Relaxed structures from a DFT study of Sb on Si's site next to a vacancy of Si in Si (Fd-3m)

They can include metastable forms and reference structures, such as a clean host or a free molecule. Learned potentials proposed many of the starting structures, and made any amorphous part.

A periodic cell (SbSi214, net moment 1 μB), relaxed in HSE06:
215
Lattice="16.3327 0 0 0 0 16.3327 0 -16.3327 0" pbc="T T T"
Si 0.677 -15.655 0.674
Si 6.114 -15.654 0.661
Si 11.581 -15.654 0.669
Si 3.394 -12.929 0.666
Si 8.846 -12.931 0.674
Si 14.295 -12.934 0.672
Si 0.674 -10.206 0.678
Si 6.123 -10.207 0.68
Si 11.568 -10.209 0.681
Si 3.394 -7.485 0.688
Si 8.845 -7.486 0.687
Si 14.294 -7.484 0.692
Si 0.677 -4.762 0.687
Si 6.109 -4.763 0.697
Si 11.581 -4.764 0.693
Si 3.392 -2.043 0.68
Si 8.865 -2.043 0.679
Si 14.297 -2.043 0.681
Si 4.763 -14.285 2.027
Si 10.217 -14.288 2.028
Si 15.654 -14.292 2.04
Si 2.041 -11.561 2.034
Si 7.489 -11.565 2.038
Si 12.938 -11.564 2.036
Si 4.764 -8.842 2.042
Si 10.211 -8.843 2.045
Si 7.484 -6.122 2.047
Si 2.036 -0.679 2.043
Si 7.489 -0.678 2.016
Si 12.933 -0.68 2.038
Si 15.659 -8.82 2.07
Si 2.034 -6.121 2.054
Si 12.946 -6.117 2.062
Si 4.744 -3.399 2.057
Si 10.224 -3.4 2.054
Si 15.656 -3.396 2.054
Si 3.407 -15.647 3.389
Si 8.843 -15.646 3.379
Si 14.285 -15.649 3.4
Si 0.682 -12.922 3.394
Si 6.121 -12.922 3.394
Si 11.571 -12.922 3.394
Si 3.394 -10.194 3.401
Si 8.846 -10.202 3.403
Si 14.295 -10.2 3.407
Si 6.121 -7.481 3.408
Si 11.575 -7.481 3.408
Si 3.378 -4.761 3.426
Si 8.854 -4.762 3.404
Si 14.303 -4.745 3.435
Si 0.679 -2.031 3.421
Si 6.14 -2.04 3.383
Si 11.586 -2.034 3.42
Si 0.67 -7.424 3.466
Si 2.057 -14.275 4.748
Si 7.498 -14.275 4.748
Si 4.804 -0.655 4.733
Si 10.191 -0.676 4.746
Si 12.922 -14.285 4.758
Si 4.763 -11.554 4.757
Si 10.217 -11.555 4.761
Si 15.654 -11.567 4.764
Si 2.036 -8.83 4.773
Si 7.486 -8.84 4.766
Si 12.947 -8.828 4.772
Si 4.756 -6.12 4.771
Si 10.215 -6.12 4.768
Si 2.027 -3.388 4.804
Si 7.488 -3.403 4.759
Si 12.952 -3.388 4.802
Si 15.636 -0.673 4.774
Si 15.671 -6.009 4.881
Si 0.663 -15.609 6.081
Si 6.151 -15.639 6.112
Si 11.525 -15.627 6.1
Si 3.407 -12.917 6.119
Si 8.843 -12.907 6.118
Si 14.285 -12.928 6.121
Si 0.677 -10.202 6.128
Si 6.114 -10.189 6.126
Si 11.581 -10.196 6.126
Si 3.379 -7.458 6.137
Si 8.857 -7.487 6.127
Si 14.302 -7.456 6.144
Si 6.141 -4.776 6.123
Si 11.571 -4.756 6.134
Si 3.498 -2.064 6.061
Si 8.845 -2.041 6.119
Si 14.292 -2.004 6.193
Si 0.649 -4.559 6.34
Si 4.804 -14.26 7.46
Si 10.191 -14.274 7.481
Si 15.636 -14.301 7.478
Si 2.036 -11.57 7.484
Si 12.933 -11.566 7.485
Si 7.489 -11.543 7.483
Si 4.745 -8.832 7.49
Si 10.223 -8.839 7.49
Si 15.655 -8.837 7.494
Si 2.025 -6.081 7.513
Si 7.492 -6.137 7.488
Si 12.936 -6.102 7.501
Si 4.793 -3.414 7.483
Si 10.197 -3.404 7.487
Si 7.493 -0.677 7.482
Si 12.859 -0.653 7.459
Sb 1.903 -0.886 7.691
Si 15.61 -3.093 7.847
Si 14.292 -15.72 8.809
Si 8.845 -15.646 8.846
Si 0.679 -12.949 8.836
Si 6.14 -12.911 8.845
Si 11.586 -12.948 8.84
Si 3.392 -10.207 8.848
Si 8.865 -10.207 8.849
Si 14.297 -10.209 8.848
Si 6.139 -2.04 8.845
Si 3.498 -15.589 8.87
Si 0.674 -7.47 8.859
Si 6.129 -7.495 8.85
Si 11.578 -7.477 8.858
Si 3.421 -4.757 8.856
Si 8.843 -4.771 8.85
Si 14.265 -4.727 8.893
Si 11.55 -2.045 8.85
Si 15.61 -1.042 9.898
Si 2.027 -14.332 10.193
Si 7.488 -14.286 10.208
Si 12.952 -14.33 10.193
Si 4.744 -11.584 10.204
Si 10.224 -11.582 10.205
Si 15.657 -11.582 10.201
Si 7.48 -8.868 10.211
Si 2.034 -8.844 10.211
Si 12.936 -8.85 10.212
Si 4.777 -6.129 10.217
Si 10.186 -6.147 10.215
Si 15.638 -6.115 10.218
Si 2.071 -3.421 10.226
Si 7.489 -3.407 10.212
Si 12.85 -3.44 10.246
Si 4.793 -0.678 10.219
Si 10.197 -0.682 10.209
Si 0.649 -15.867 11.364
Si 14.265 -2.088 11.532
Si 6.141 -15.65 11.581
Si 11.571 -15.662 11.561
Si 3.378 -12.954 11.566
Si 14.303 -12.963 11.55
Si 8.853 -12.931 11.567
Si 0.677 -10.214 11.567
Si 6.109 -10.224 11.568
Si 11.581 -10.22 11.569
Si 3.401 -7.485 11.569
Si 8.835 -7.509 11.577
Si 14.289 -7.487 11.577
Si 0.681 -4.759 11.564
Si 6.135 -4.771 11.576
Si 11.516 -4.796 11.601
Si 3.421 -2.051 11.562
Si 8.843 -2.045 11.576
Si 15.671 -14.409 12.814
Si 4.756 -14.298 12.925
Si 10.215 -14.295 12.925
Si 2.034 -11.582 12.926
Si 7.484 -11.575 12.927
Si 12.946 -11.59 12.923
Si 4.757 -8.853 12.93
Si 10.214 -8.861 12.933
Si 15.652 -8.852 12.933
Si 2.04 -6.126 12.931
Si 7.487 -6.136 12.941
Si 12.921 -6.134 12.939
Si 4.777 -3.412 12.934
Si 15.638 -3.413 12.92
Si 2.025 -0.708 12.887
Si 7.492 -0.683 12.942
Si 12.936 -0.696 12.908
Si 10.186 -3.41 12.952
Si 0.67 -12.994 14.229
Si 3.379 -15.665 14.263
Si 8.857 -15.655 14.292
Si 14.302 -15.672 14.261
Si 6.121 -12.935 14.286
Si 11.575 -12.936 14.287
Si 3.394 -10.216 14.29
Si 8.845 -10.214 14.291
Si 14.294 -10.219 14.289
Si 0.68 -7.489 14.294
Si 6.116 -7.492 14.297
Si 11.569 -7.497 14.302
Si 3.401 -4.764 14.29
Si 8.835 -4.772 14.314
Si 14.289 -4.772 14.293
Si 0.674 -2.054 14.275
Si 11.578 -2.053 14.282
Si 6.129 -2.045 14.3
Si 2.036 -14.301 15.636
Si 7.486 -14.294 15.645
Si 12.947 -14.299 15.633
Si 4.764 -11.57 15.648
Si 10.211 -11.573 15.648
Si 15.659 -11.598 15.625
Si 2.034 -3.405 15.649
Si 4.745 -0.685 15.637
Si 10.223 -0.685 15.644
Si 15.655 -0.689 15.642
Si 12.937 -8.854 15.659
Si 2.04 -8.849 15.654
Si 7.487 -8.848 15.653
Si 4.757 -6.125 15.658
Si 10.214 -6.128 15.666
Si 15.652 -6.128 15.657
Si 7.48 -3.406 15.673
Si 12.936 -3.407 15.655

A periodic cell (SbSi214, charge +1), relaxed in HSE06:
215
Lattice="16.3327 0 0 0 0 16.3327 0 -16.3327 0" pbc="T T T"
Si 11.566 -15.652 0.682
Si 0.682 -15.648 0.685
Si 6.134 -15.648 0.688
Si 3.406 -12.924 0.684
Si 8.848 -12.929 0.682
Si 14.291 -12.926 0.682
Si 0.68 -10.206 0.679
Si 6.125 -10.206 0.68
Si 11.568 -10.208 0.682
Si 3.402 -7.487 0.677
Si 8.846 -7.485 0.68
Si 14.287 -7.494 0.688
Si 0.68 -4.767 0.684
Si 6.126 -4.763 0.677
Si 11.563 -4.766 0.684
Si 3.406 -2.04 0.684
Si 8.845 -2.041 0.679
Si 14.288 -2.042 0.685
Si 4.766 -14.288 2.043
Si 10.207 -14.29 2.044
Si 15.652 -14.288 2.042
Si 2.043 -11.566 2.043
Si 7.486 -11.568 2.042
Si 12.93 -11.568 2.044
Si 15.651 -8.853 2.043
Si 4.764 -8.847 2.041
Si 10.208 -8.846 2.042
Si 2.043 -6.129 2.039
Si 7.487 -6.124 2.041
Si 12.927 -6.126 2.043
Si 4.768 -3.403 2.039
Si 10.205 -3.404 2.043
Si 15.651 -3.403 2.041
Si 2.043 -0.679 2.041
Si 7.492 -0.679 2.043
Si 12.928 -0.679 2.042
Si 3.404 -15.652 3.401
Si 8.848 -15.652 3.406
Si 14.29 -15.65 3.398
Si 0.681 -12.931 3.404
Si 6.127 -12.929 3.405
Si 11.57 -12.93 3.404
Si 3.404 -10.208 3.405
Si 8.848 -10.208 3.403
Si 14.291 -10.209 3.406
Si 0.683 -7.492 3.397
Si 6.126 -7.487 3.401
Si 11.569 -7.487 3.405
Si 3.409 -4.769 3.393
Si 8.847 -4.764 3.405
Si 14.292 -4.764 3.401
Si 0.682 -2.042 3.397
Si 6.132 -2.043 3.397
Si 11.571 -2.041 3.404
Si 2.048 -3.408 4.746
Si 2.045 -14.297 4.766
Si 7.486 -14.291 4.767
Si 12.932 -14.292 4.763
Si 4.764 -11.571 4.766
Si 10.209 -11.569 4.764
Si 15.655 -11.569 4.763
Si 2.041 -8.848 4.763
Si 7.487 -8.847 4.762
Si 12.931 -8.847 4.767
Si 4.765 -6.125 4.76
Si 10.211 -6.124 4.766
Si 15.65 -6.133 4.752
Si 7.488 -3.401 4.763
Si 12.937 -3.405 4.766
Si 4.772 -0.678 4.752
Si 10.208 -0.683 4.763
Si 15.652 -0.68 4.753
Si 0.677 -15.67 6.126
Si 6.122 -15.654 6.126
Si 11.568 -15.653 6.12
Si 3.4 -12.934 6.127
Si 8.85 -12.931 6.126
Si 14.292 -12.929 6.12
Si 0.682 -10.209 6.125
Si 6.127 -10.209 6.124
Si 11.57 -10.21 6.126
Si 3.407 -7.489 6.119
Si 8.849 -7.487 6.124
Si 14.294 -7.482 6.126
Si 0.69 -4.768 6.103
Si 6.129 -4.767 6.119
Si 11.574 -4.76 6.127
Si 3.408 -2.05 6.103
Si 8.849 -2.042 6.125
Si 14.31 -2.037 6.126
Si 4.753 -14.301 7.486
Si 10.212 -14.294 7.487
Si 15.664 -14.288 7.475
Si 2.042 -11.57 7.486
Si 7.485 -11.572 7.485
Si 12.933 -11.573 7.487
Si 15.65 -8.85 7.483
Si 4.763 -8.849 7.483
Si 10.211 -8.846 7.485
Si 2.028 -6.138 7.47
Si 7.488 -6.123 7.483
Si 12.941 -6.114 7.486
Si 4.777 -3.388 7.471
Si 10.21 -3.402 7.486
Si 15.679 -3.416 7.451
Si 2.056 -0.706 7.451
Si 7.49 -0.677 7.483
Si 12.928 -0.691 7.475
Si 3.377 -15.674 8.846
Si 8.849 -15.651 8.847
Si 14.29 -15.651 8.805
Si 0.683 -12.931 8.849
Si 6.121 -12.935 8.846
Si 11.581 -12.942 8.847
Si 3.404 -10.209 8.845
Si 8.847 -10.207 8.845
Si 14.291 -10.209 8.847
Si 0.679 -7.492 8.845
Si 6.116 -7.476 8.837
Si 11.574 -7.481 8.846
Si 8.849 -4.765 8.845
Si 3.385 -4.746 8.797
Si 14.314 -4.738 8.846
Si 6.132 -2.04 8.845
Si 11.57 -2.043 8.849
Sb 15.939 -0.966 10.022
Si 2.056 -14.279 10.211
Si 7.488 -14.288 10.206
Si 12.949 -14.309 10.218
Si 4.771 -11.564 10.206
Si 10.213 -11.573 10.207
Si 15.653 -11.569 10.207
Si 2.039 -8.852 10.204
Si 7.48 -8.841 10.207
Si 12.927 -8.849 10.206
Si 4.751 -6.111 10.214
Si 10.204 -6.131 10.206
Si 15.638 -6.138 10.195
Si 7.491 -3.4 10.204
Si 12.919 -3.416 10.211
Si 4.777 -0.666 10.195
Si 10.208 -0.681 10.207
Si 2.135 -3.496 10.337
Si 11.567 -15.654 11.57
Si 0.726 -15.602 11.624
Si 6.13 -15.644 11.571
Si 3.415 -12.92 11.57
Si 8.847 -12.927 11.568
Si 14.293 -12.927 11.57
Si 0.68 -10.209 11.569
Si 6.126 -10.203 11.567
Si 11.567 -10.208 11.568
Si 3.394 -7.483 11.562
Si 8.843 -7.486 11.567
Si 14.283 -7.49 11.571
Si 0.621 -4.766 11.581
Si 6.123 -4.754 11.561
Si 11.56 -4.775 11.57
Si 14.242 -2.086 11.623
Si 3.405 -1.981 11.581
Si 8.849 -2.04 11.569
Si 4.768 -14.286 12.932
Si 10.208 -14.288 12.93
Si 15.64 -14.279 12.947
Si 2.042 -11.569 12.929
Si 7.487 -11.565 12.929
Si 12.927 -11.568 12.93
Si 4.763 -8.843 12.927
Si 10.204 -8.847 12.929
Si 15.649 -8.849 12.927
Si 2.05 -6.122 12.932
Si 7.483 -6.123 12.927
Si 12.925 -6.128 12.932
Si 4.761 -3.41 12.932
Si 10.208 -3.402 12.929
Si 7.488 -0.677 12.927
Si 12.919 -0.668 12.947
Si 15.63 -3.409 12.976
Si 2.048 -0.658 12.976
Si 3.423 -15.638 14.317
Si 8.848 -15.65 14.291
Si 14.289 -15.65 14.303
Si 0.684 -12.924 14.297
Si 6.128 -12.925 14.292
Si 11.568 -12.928 14.292
Si 3.402 -10.206 14.288
Si 8.846 -10.206 14.292
Si 14.29 -10.208 14.291
Si 0.669 -7.484 14.289
Si 6.123 -7.483 14.288
Si 11.565 -7.489 14.292
Si 3.396 -4.756 14.295
Si 8.845 -4.762 14.288
Si 14.277 -4.783 14.317
Si 0.678 -2.038 14.307
Si 6.123 -2.03 14.289
Si 11.564 -2.044 14.297
Si 2.044 -8.844 15.647
Si 7.484 -3.404 15.647
Si 2.042 -14.283 15.661
Si 7.488 -14.288 15.653
Si 12.926 -14.286 15.658
Si 4.765 -11.565 15.651
Si 10.207 -11.567 15.654
Si 15.651 -11.566 15.654
Si 7.484 -8.845 15.652
Si 12.928 -8.849 15.653
Si 4.764 -6.125 15.651
Si 10.205 -6.125 15.651
Si 15.65 -6.134 15.666
Si 2.04 -3.4 15.662
Si 12.923 -3.403 15.661
Si 4.774 -0.677 15.666
Si 10.205 -0.679 15.654
Si 15.649 -0.676 15.663

A periodic cell (SbSi214, charge -1), relaxed in HSE06:
215
Lattice="16.3327 0 0 0 0 16.3327 0 -16.3327 0" pbc="T T T"
Si 0.767 -15.775 0.557
Si 11.62 -15.683 0.65
Si 14.322 -12.981 0.65
Si 14.414 -2.128 0.557
Si 6.125 -15.653 0.68
Si 3.423 -12.909 0.685
Si 8.869 -12.945 0.673
Si 0.682 -10.213 0.677
Si 6.137 -10.207 0.683
Si 11.584 -10.23 0.673
Si 3.404 -7.486 0.686
Si 8.846 -7.498 0.683
Si 14.292 -7.486 0.68
Si 0.69 -4.783 0.718
Si 6.126 -4.764 0.686
Si 11.548 -4.784 0.685
Si 3.422 -2.051 0.718
Si 8.852 -2.043 0.677
Si 15.703 -14.39 1.942
Si 13.029 -0.731 1.943
Si 4.771 -14.288 2.045
Si 10.245 -14.316 2.017
Si 2.048 -11.568 2.042
Si 7.503 -11.578 2.034
Si 12.955 -11.606 2.017
Si 10.217 -8.864 2.034
Si 15.654 -8.852 2.039
Si 4.77 -8.849 2.043
Si 7.488 -6.131 2.043
Si 12.927 -6.132 2.045
Si 10.207 -3.408 2.042
Si 7.491 -0.682 2.039
Si 2.046 -6.146 2.062
Si 4.785 -3.407 2.061
Si 15.642 -3.44 2.061
Si 2.079 -0.671 2.061
Si 8.869 -15.659 3.387
Si 14.322 -15.683 3.351
Si 3.423 -15.647 3.423
Si 0.687 -12.98 3.352
Si 6.138 -12.932 3.401
Si 11.584 -12.945 3.387
Si 3.404 -10.206 3.408
Si 8.854 -10.215 3.401
Si 14.298 -10.23 3.387
Si 0.68 -7.499 3.415
Si 6.124 -7.485 3.41
Si 11.571 -7.499 3.401
Si 3.406 -4.767 3.41
Si 8.845 -4.765 3.409
Si 14.286 -4.784 3.424
Si 0.687 -2.048 3.388
Si 6.138 -2.041 3.415
Si 11.619 -2.048 3.352
Si 12.955 -14.316 4.726
Si 15.666 -11.598 4.734
Si 10.237 -0.694 4.734
Si 2.048 -14.29 4.764
Si 7.503 -14.298 4.754
Si 4.772 -11.57 4.762
Si 10.219 -11.58 4.752
Si 7.489 -8.85 4.763
Si 12.937 -8.864 4.754
Si 2.044 -8.848 4.776
Si 4.762 -6.123 4.777
Si 10.209 -6.132 4.763
Si 15.652 -6.137 4.777
Si 2.041 -3.402 4.764
Si 7.487 -3.405 4.776
Si 12.929 -3.408 4.764
Si 4.776 -0.681 4.777
Si 15.662 -0.69 4.753
Si 0.682 -15.655 6.12
Si 11.584 -15.659 6.102
Si 6.137 -15.65 6.126
Si 3.405 -12.924 6.126
Si 8.854 -12.932 6.118
Si 14.298 -12.945 6.102
Si 0.678 -10.215 6.118
Si 6.125 -10.205 6.128
Si 11.571 -10.215 6.118
Si 3.396 -7.477 6.142
Si 8.844 -7.485 6.128
Si 14.289 -7.498 6.126
Si 0.679 -4.762 6.13
Si 6.115 -4.756 6.142
Si 11.563 -4.765 6.127
Si 3.401 -2.04 6.13
Si 8.854 -2.039 6.118
Si 14.294 -2.043 6.12
Si 4.77 -14.289 7.484
Si 10.217 -14.298 7.469
Si 15.654 -14.293 7.481
Si 2.044 -11.557 7.484
Si 7.489 -11.569 7.482
Si 12.937 -11.578 7.469
Si 10.208 -8.85 7.482
Si 4.762 -8.84 7.492
Si 15.655 -8.84 7.493
Si 2.035 -6.11 7.508
Si 7.479 -6.123 7.493
Si 12.928 -6.131 7.484
Si 4.749 -3.396 7.508
Si 10.196 -3.405 7.485
Si 15.651 -3.4 7.49
Si 2.039 -0.679 7.49
Si 7.479 -0.683 7.493
Si 12.932 -0.682 7.481
Si 14.292 -15.653 8.846
Si 3.404 -15.646 8.846
Si 8.846 -15.65 8.834
Si 0.68 -12.917 8.834
Si 6.124 -12.922 8.848
Si 11.571 -12.932 8.834
Si 8.844 -10.205 8.847
Si 14.289 -10.207 8.835
Si 11.561 -7.485 8.848
Si 14.285 -4.764 8.846
Si 11.557 -2.041 8.834
Si 3.396 -10.191 8.856
Si 0.667 -7.457 8.876
Si 6.113 -7.474 8.858
Si 8.83 -4.756 8.856
Si 3.378 -4.739 8.884
Si 0.671 -2.032 8.857
Si 6.096 -2.028 8.876
Si 2.047 -14.271 10.187
Si 7.488 -14.289 10.202
Si 12.927 -14.288 10.201
Si 4.762 -11.556 10.21
Si 10.209 -11.57 10.2
Si 15.653 -11.556 10.195
Si 2.035 -8.825 10.223
Si 7.479 -8.84 10.21
Si 12.929 -8.849 10.202
Si 4.748 -6.109 10.223
Si 10.195 -6.123 10.21
Si 7.464 -3.396 10.223
Si 12.91 -3.407 10.187
Si 10.195 -0.681 10.195
Si 15.646 -0.674 10.222
Si 15.646 -6.074 10.258
Si 2.011 -3.372 10.259
Si 4.714 -0.674 10.258
Si 0.69 -15.614 11.549
Si 11.548 -15.647 11.549
Si 14.287 -12.909 11.549
Si 14.254 -2.051 11.549
Si 6.126 -15.646 11.568
Si 3.406 -12.923 11.566
Si 8.845 -12.924 11.567
Si 0.679 -10.203 11.571
Si 6.116 -10.191 11.576
Si 11.563 -10.206 11.567
Si 8.83 -7.476 11.576
Si 14.285 -7.486 11.568
Si 3.378 -7.448 11.594
Si 11.562 -4.767 11.566
Si 6.088 -4.739 11.594
Si 8.842 -2.04 11.571
Si 0.63 -4.665 11.668
Si 3.304 -1.991 11.668
Si 4.785 -14.271 12.925
Si 10.207 -14.29 12.924
Si 15.643 -14.272 12.892
Si 2.041 -11.569 12.931
Si 7.487 -11.557 12.927
Si 12.929 -11.568 12.924
Si 4.749 -8.825 12.937
Si 10.196 -8.848 12.927
Si 15.651 -8.842 12.933
Si 7.464 -6.11 12.937
Si 12.91 -6.145 12.925
Si 10.208 -3.402 12.931
Si 7.481 -0.679 12.933
Si 12.911 -0.671 12.892
Si 2.011 -6.074 12.961
Si 4.712 -3.372 12.961
Si 15.566 -3.279 13.053
Si 1.919 -0.594 13.053
Si 14.414 -15.775 14.205
Si 8.852 -15.655 14.289
Si 3.422 -15.614 14.281
Si 11.619 -12.98 14.285
Si 0.687 -12.944 14.285
Si 6.138 -12.917 14.291
Si 3.401 -10.203 14.293
Si 8.854 -10.215 14.294
Si 14.294 -10.213 14.289
Si 0.671 -7.475 14.301
Si 6.096 -7.457 14.305
Si 11.556 -7.499 14.291
Si 8.842 -4.761 14.293
Si 14.253 -4.783 14.282
Si 3.304 -4.665 14.342
Si 6.114 -2.032 14.301
Si 11.583 -2.048 14.285
Sb 0 -1.361 14.972
Si 13.029 -14.39 15.601
Si 10.237 -11.598 15.638
Si 15.662 -11.579 15.642
Si 7.479 -8.84 15.65
Si 10.219 -0.69 15.642
Si 2.08 -14.272 15.661
Si 7.491 -14.293 15.65
Si 4.776 -11.556 15.652
Si 12.932 -8.852 15.65
Si 2.039 -8.842 15.654
Si 4.713 -6.074 15.658
Si 10.195 -6.137 15.652
Si 15.646 -6.11 15.658
Si 7.481 -3.4 15.654
Si 12.911 -3.44 15.662
Si 1.918 -3.279 15.738
Si 4.75 -0.674 15.658

A periodic cell (SbSi214, charge +1), relaxed in HSE06:
215
Lattice="16.3327 0 0 0 0 16.3327 0 -16.3327 0" pbc="T T T"
Si 0.677 -15.653 0.676
Si 11.583 -15.652 0.673
Si 6.115 -15.65 0.663
Si 3.395 -12.926 0.667
Si 8.847 -12.929 0.675
Si 14.295 -12.933 0.676
Si 0.673 -10.204 0.676
Si 6.123 -10.205 0.677
Si 11.567 -10.209 0.681
Si 3.392 -7.483 0.685
Si 8.844 -7.485 0.683
Si 14.292 -7.486 0.689
Si 0.675 -4.762 0.687
Si 6.108 -4.76 0.693
Si 11.579 -4.764 0.689
Si 3.393 -2.04 0.681
Si 8.861 -2.04 0.675
Si 14.295 -2.042 0.682
Si 4.762 -14.282 2.028
Si 10.217 -14.287 2.028
Si 15.654 -14.292 2.043
Si 2.04 -11.564 2.036
Si 7.489 -11.564 2.036
Si 12.936 -11.564 2.036
Si 4.762 -8.842 2.038
Si 10.21 -8.843 2.043
Si 7.483 -6.121 2.042
Si 10.222 -3.4 2.048
Si 2.036 -0.678 2.043
Si 7.491 -0.675 2.015
Si 12.935 -0.68 2.042
Si 15.657 -8.823 2.067
Si 2.033 -6.121 2.052
Si 12.943 -6.118 2.058
Si 4.745 -3.398 2.055
Si 15.655 -3.396 2.053
Si 3.408 -15.647 3.389
Si 8.845 -15.645 3.379
Si 14.288 -15.65 3.405
Si 0.683 -12.931 3.403
Si 6.122 -12.92 3.393
Si 11.572 -12.922 3.395
Si 3.395 -10.195 3.398
Si 8.847 -10.202 3.401
Si 14.295 -10.203 3.405
Si 6.121 -7.481 3.402
Si 11.575 -7.483 3.405
Si 3.38 -4.762 3.42
Si 8.855 -4.763 3.397
Si 14.299 -4.747 3.43
Si 0.68 -2.033 3.417
Si 6.144 -2.04 3.379
Si 11.584 -2.034 3.417
Si 0.669 -7.429 3.458
Si 7.5 -14.273 4.745
Si 4.811 -0.651 4.726
Si 10.194 -0.675 4.746
Si 2.059 -14.292 4.764
Si 12.924 -14.287 4.759
Si 4.762 -11.555 4.754
Si 10.217 -11.556 4.759
Si 15.654 -11.571 4.765
Si 2.033 -8.834 4.767
Si 7.485 -8.841 4.761
Si 12.945 -8.832 4.768
Si 4.758 -6.121 4.764
Si 10.212 -6.123 4.762
Si 2.028 -3.392 4.797
Si 7.494 -3.4 4.751
Si 12.946 -3.394 4.797
Si 15.64 -0.683 4.778
Si 15.665 -6.02 4.867
Si 3.506 -2.069 6.046
Si 0.66 -15.634 6.106
Si 6.154 -15.637 6.11
Si 11.53 -15.629 6.101
Si 3.408 -12.917 6.119
Si 8.845 -12.907 6.117
Si 14.288 -12.933 6.122
Si 0.677 -10.204 6.125
Si 6.115 -10.191 6.122
Si 11.583 -10.2 6.124
Si 3.384 -7.465 6.126
Si 8.859 -7.492 6.122
Si 14.298 -7.46 6.139
Si 6.154 -4.783 6.109
Si 11.566 -4.759 6.13
Si 8.848 -2.041 6.115
Si 14.287 -2.009 6.187
Si 0.644 -4.573 6.317
Si 4.811 -14.254 7.456
Si 10.194 -14.274 7.48
Si 15.64 -14.305 7.488
Si 2.036 -11.571 7.483
Si 12.935 -11.57 7.485
Si 7.491 -11.543 7.48
Si 4.744 -8.836 7.485
Si 10.222 -8.843 7.486
Si 15.65 -8.842 7.487
Si 2.011 -6.1 7.492
Si 7.499 -6.137 7.482
Si 12.925 -6.112 7.492
Si 4.821 -3.403 7.462
Si 10.197 -3.404 7.484
Si 7.501 -0.671 7.476
Si 12.864 -0.658 7.463
Sb 1.948 -0.912 7.717
Si 15.6 -3.137 7.82
Si 14.287 -15.715 8.814
Si 8.848 -15.643 8.845
Si 0.68 -12.945 8.838
Si 6.144 -12.907 8.845
Si 11.583 -12.945 8.839
Si 3.393 -10.209 8.845
Si 8.861 -10.203 8.845
Si 14.295 -10.21 8.847
Si 6.127 -7.492 8.836
Si 3.441 -4.772 8.794
Si 8.846 -4.772 8.846
Si 6.151 -2.037 8.842
Si 11.547 -2.045 8.85
Si 3.506 -15.574 8.874
Si 0.673 -7.481 8.853
Si 11.573 -7.482 8.855
Si 14.246 -4.737 8.886
Si 15.6 -1.015 9.942
Si 2.028 -14.324 10.197
Si 7.494 -14.279 10.205
Si 12.946 -14.325 10.199
Si 4.745 -11.582 10.202
Si 10.222 -11.576 10.205
Si 15.655 -11.581 10.201
Si 2.032 -8.85 10.206
Si 7.476 -8.862 10.21
Si 12.933 -8.851 10.208
Si 4.781 -6.131 10.226
Si 10.186 -6.146 10.213
Si 15.624 -6.129 10.198
Si 7.497 -3.403 10.208
Si 12.847 -3.439 10.244
Si 4.821 -0.657 10.208
Si 10.197 -0.679 10.209
Si 2.217 -3.534 10.339
Si 0.644 -15.845 11.378
Si 14.246 -2.081 11.542
Si 11.566 -15.657 11.564
Si 6.154 -15.637 11.588
Si 14.299 -12.957 11.552
Si 3.38 -12.948 11.567
Si 8.855 -12.925 11.568
Si 0.675 -10.215 11.567
Si 6.108 -10.221 11.565
Si 11.579 -10.217 11.569
Si 3.395 -7.488 11.561
Si 8.834 -7.506 11.574
Si 14.283 -7.49 11.578
Si 0.631 -4.753 11.558
Si 6.14 -4.764 11.569
Si 11.514 -4.795 11.6
Si 3.441 -1.99 11.577
Si 8.846 -2.041 11.577
Si 15.665 -14.395 12.825
Si 4.758 -14.292 12.926
Si 10.213 -14.29 12.928
Si 2.033 -11.579 12.926
Si 7.483 -11.57 12.926
Si 12.943 -11.586 12.923
Si 4.756 -8.851 12.93
Si 10.211 -8.858 12.931
Si 15.648 -8.853 12.929
Si 2.052 -6.117 12.922
Si 7.488 -6.135 12.94
Si 12.918 -6.133 12.938
Si 4.781 -3.421 12.936
Si 15.624 -3.394 12.934
Si 2.011 -0.687 12.905
Si 7.499 -0.677 12.942
Si 12.925 -0.687 12.917
Si 10.186 -3.408 12.951
Si 0.669 -12.986 14.234
Si 3.384 -15.654 14.27
Si 14.298 -15.667 14.265
Si 8.859 -15.649 14.297
Si 6.121 -12.93 14.286
Si 11.575 -12.932 14.288
Si 3.392 -10.212 14.288
Si 8.844 -10.211 14.289
Si 14.292 -10.217 14.291
Si 0.669 -7.479 14.284
Si 6.114 -7.488 14.293
Si 11.566 -7.495 14.3
Si 3.395 -4.756 14.293
Si 8.834 -4.769 14.311
Si 14.283 -4.773 14.295
Si 11.573 -2.05 14.287
Si 0.673 -2.048 14.286
Si 6.127 -2.031 14.297
Si 2.033 -14.295 15.639
Si 7.485 -14.289 15.646
Si 12.945 -14.296 15.637
Si 4.762 -11.566 15.647
Si 10.21 -11.57 15.648
Si 15.657 -11.595 15.628
Si 2.04 -8.842 15.647
Si 4.744 -0.68 15.641
Si 10.222 -0.681 15.648
Si 15.65 -0.682 15.647
Si 12.933 -8.853 15.658
Si 7.485 -8.846 15.651
Si 4.756 -6.125 15.656
Si 10.211 -6.126 15.663
Si 15.648 -6.124 15.657
Si 2.032 -3.401 15.655
Si 7.476 -3.405 15.667
Si 12.933 -3.403 15.656
